Relaxed structures from a DFT study of Cl on C's site next to interstitial F in SiC (P63mc); 4H polytype, on the C site with 4 Si at 1.89 Å

They can include metastable forms, forms that only their symmetry keeps from distorting, and reference structures, such as a clean host or a free molecule. Many lattices were held, and may come from another functional. Learned potentials proposed many of the starting structures, and made any amorphous part.

A supercell with the defect (79 C, 1 Cl, 1 F and 80 Si atoms, charge +2), relaxed in r2SCAN:
161
Lattice="-6.1558 10.6622 0 7.6948 -2.6655 -10.0772 -12.3116 -5.3311 0" pbc="T T T"
Si -7.694 -2.663 -10.074
Si 0.006 0.001 -10.074
Si -3.079 5.331 -10.074
Cl -7.422 2.513 -8.484
C -6.177 -5.322 -8.192
C -3.116 -5.227 -8.225
C -7.699 -2.65 -8.185
C -4.632 -2.663 -8.199
C -1.537 -2.653 -8.19
C 1.529 -2.663 -8.19
C 4.57 -2.661 -8.194
C -9.235 0.027 -8.188
C -6.121 -0.05 -8.194
C -3.067 -0.004 -8.188
C 0.007 0.005 -8.187
C 3.073 0.005 -8.19
C -10.897 2.645 -8.227
C -4.54 2.662 -8.19
C -1.508 2.666 -8.193
C 1.55 2.667 -8.191
C -6.172 5.316 -8.185
C -3.09 5.326 -8.186
C -0.015 5.322 -8.191
Si -4.648 -6.205 -7.563
Si -6.166 -3.551 -7.558
Si -3.1 -3.494 -7.566
Si 0 -3.53 -7.554
Si -4.586 -0.931 -7.556
Si -1.525 -0.883 -7.558
Si 1.54 -0.882 -7.557
Si 4.601 -0.884 -7.559
Si -3.003 1.77 -7.554
Si 0.018 1.776 -7.557
Si 3.081 1.777 -7.557
Si -1.545 4.436 -7.555
Si 1.519 4.426 -7.555
Si -3.101 7.106 -7.558
Si -0.085 7.096 -7.572
Si -7.697 -0.885 -7.538
Si -4.612 4.443 -7.532
Si -5.81 1.583 -7.447
Si -9.532 1.687 -7.414
Si -7.759 4.734 -7.416
F -8.972 3.396 -7.114
C -7.699 -6.219 -5.66
C -9.233 -3.555 -5.658
C -6.155 -3.553 -5.666
C -3.085 -3.542 -5.666
C -10.78 -0.902 -5.663
C -7.697 -0.887 -5.654
C -4.618 -0.888 -5.662
C -1.542 -0.888 -5.666
C 1.541 -0.883 -5.658
C -12.324 1.771 -5.675
C -6.141 1.772 -5.654
C -3.072 1.776 -5.662
C -0.001 1.773 -5.666
C -10.78 4.445 -5.658
C -1.54 4.44 -5.663
C -6.155 7.119 -5.665
C -3.085 7.107 -5.668
C -9.271 1.696 -5.576
C -4.612 4.447 -5.646
C -7.643 4.511 -5.578
Si -7.69 -2.666 -5.052
Si -4.62 8 -5.054
Si -1.541 7.991 -5.057
Si -6.153 -5.332 -5.05
Si -4.62 -2.665 -5.033
Si -1.543 -2.661 -5.038
Si -9.246 -0.052 -4.985
Si -6.157 -0.023 -5.014
Si -3.074 -0.002 -5.035
Si -0.007 -0.001 -5.05
Si 3.078 0.001 -5.043
Si -10.803 2.664 -5.007
Si -7.702 2.669 -5.028
Si -4.591 2.681 -5.012
Si -1.533 2.667 -5.036
Si 1.533 2.658 -5.047
Si -3.069 5.335 -5.034
Si -0.004 5.327 -5.04
Si -9.248 5.355 -5.005
Si -6.115 5.367 -4.983
C -10.775 -2.659 -3.161
C -7.688 -2.651 -3.171
C -12.307 -0.003 -3.154
C -3.083 -0.002 -3.151
C -0.015 -0.005 -3.164
C -13.835 2.651 -3.175
C -7.69 2.662 -3.152
C -1.541 2.665 -3.153
C -12.292 5.324 -3.168
C -7.698 7.994 -3.152
C -4.629 7.985 -3.174
C -9.23 -5.334 -3.108
C -4.618 -2.665 -3.147
C -9.234 -0.019 -3.119
C -6.155 0.001 -3.141
C -10.776 2.662 -3.134
C -4.614 2.666 -3.141
C -9.231 5.334 -3.133
C -6.139 5.339 -3.117
C -3.074 5.332 -3.147
Si -10.82 -4.422 -2.568
Si -7.635 -4.412 -2.588
Si -15.388 3.487 -2.592
Si -12.318 -1.776 -2.526
Si -9.23 -1.786 -2.515
Si -6.15 -1.775 -2.515
Si -3.078 -1.777 -2.518
Si -13.844 0.878 -2.527
Si -10.773 0.88 -2.511
Si -7.695 0.884 -2.51
Si -4.615 0.889 -2.514
Si -1.551 0.891 -2.525
Si -12.31 3.552 -2.526
Si -9.231 3.553 -2.515
Si -6.15 3.556 -2.51
Si -3.074 3.557 -2.513
Si -10.763 6.223 -2.516
Si -7.688 6.223 -2.51
Si -4.607 6.219 -2.505
Si -6.161 8.879 -2.534
C -15.383 3.498 -0.705
C -13.796 6.242 -0.702
C -10.796 -4.433 -0.65
C -12.316 -1.78 -0.634
C -9.228 -1.78 -0.628
C -6.159 -1.778 -0.618
C -13.846 0.883 -0.631
C -10.772 0.884 -0.62
C -7.693 0.891 -0.622
C -4.621 0.891 -0.625
C -1.548 0.891 -0.633
C -12.305 3.551 -0.628
C -9.228 3.552 -0.623
C -6.154 3.555 -0.621
C -3.08 3.559 -0.622
Si -15.368 5.319 -0.586
C -10.762 6.22 -0.623
C -7.689 6.22 -0.622
C -4.61 6.228 -0.613
C -9.237 8.885 -0.622
C -6.16 8.878 -0.64
Si -7.7 -2.658 -0.011
Si -10.771 -2.637 -0.016
Si -12.311 -0.005 -0.008
Si -9.23 0.004 -0.002
Si -6.158 0.003 -0.001
Si -3.09 0.001 -0.004
Si -0.033 -0.021 -0.02
Si -13.828 2.647 -0.025
Si -10.761 2.66 -0.002
Si -4.618 2.668 0
Si -1.546 2.667 -0.003
Si -12.281 5.321 -0.021
Si -9.221 5.328 -0.004
Si -6.152 5.332 -0.002
Si -7.703 7.992 -0.003
Si -4.63 8.002 -0.015
